Crystal record: NaCuCdTe2 (P-4m2)

NaCuCdTe2 was modelled from NaAgHgTe2 (P-4m2; itself a randomly generated crystal) by replacing Ag by Li, then replacing Li by Cu, then replacing Hg by Cd.

Structure relaxed by PBEsol in the program GPAW. Also run on that structure: the hybrid HSE06 (VASP). Relaxed separately: the machine-learned potential PET-OMat-S and SCAN (VASP).

Computing times, on virtual CPUs of a shared server
Method | k-points | One run
PBEsol (GPAW) | 6×6×4 | 54 s on 2 CPUs
SCAN (VASP) | 6×6×4 | not given
HSE06 (VASP) | 3×3×2 | not given
PET-OMat-S | n/a | under 1 s on 1 CPU
One run is the wall time to compute the 5-atom cell from scratch, at fixed geometry with those k-points, plus any analysis of its bands, orbitals and charges, which differs between methods.

A machine-learned potential finds that this structure, once disturbed, distorts and gains at least 108 meV per atom. Spin-orbit coupling is left out of the properties listed below, though the crystal holds Te.

The crystal is tetragonal (P-4m2). Its primitive cell in extended XYZ format, in Å:
5
Lattice="4.5029 0 0 0 4.5029 0 0 0 6.7577" pbc="T T T"
Na 2.251 2.251 3.379
Cu 0 0 3.379
Te 0 2.251 1.709
Te 2.251 0 5.049
Cd 2.251 2.251 0

Property | Method and value
Band gap (eV) | PBEsol gives 0.28, HSE06 gives 1.39, SCAN gives 0.56
Formation energy (eV/atom) | PBEsol gives −0.254, PET-OMat-S gives −0.324
Volume per atom (Å³) | PBEsol gives 27.40, PET-OMat-S gives 29.10, SCAN gives 28.08
Harmonic-mean electron mass (m_e) | SCAN gives 0.078
Harmonic-mean hole mass (m_e) | SCAN gives 0.21
Highest TO phonon at Γ (cm⁻¹) | PBEsol gives 239, PET-OMat-S gives 224

The PBEsol gap is so narrow that the bands may be crossed or inverted.

At 0 K, PBEsol finds almost no stiffness against one strain.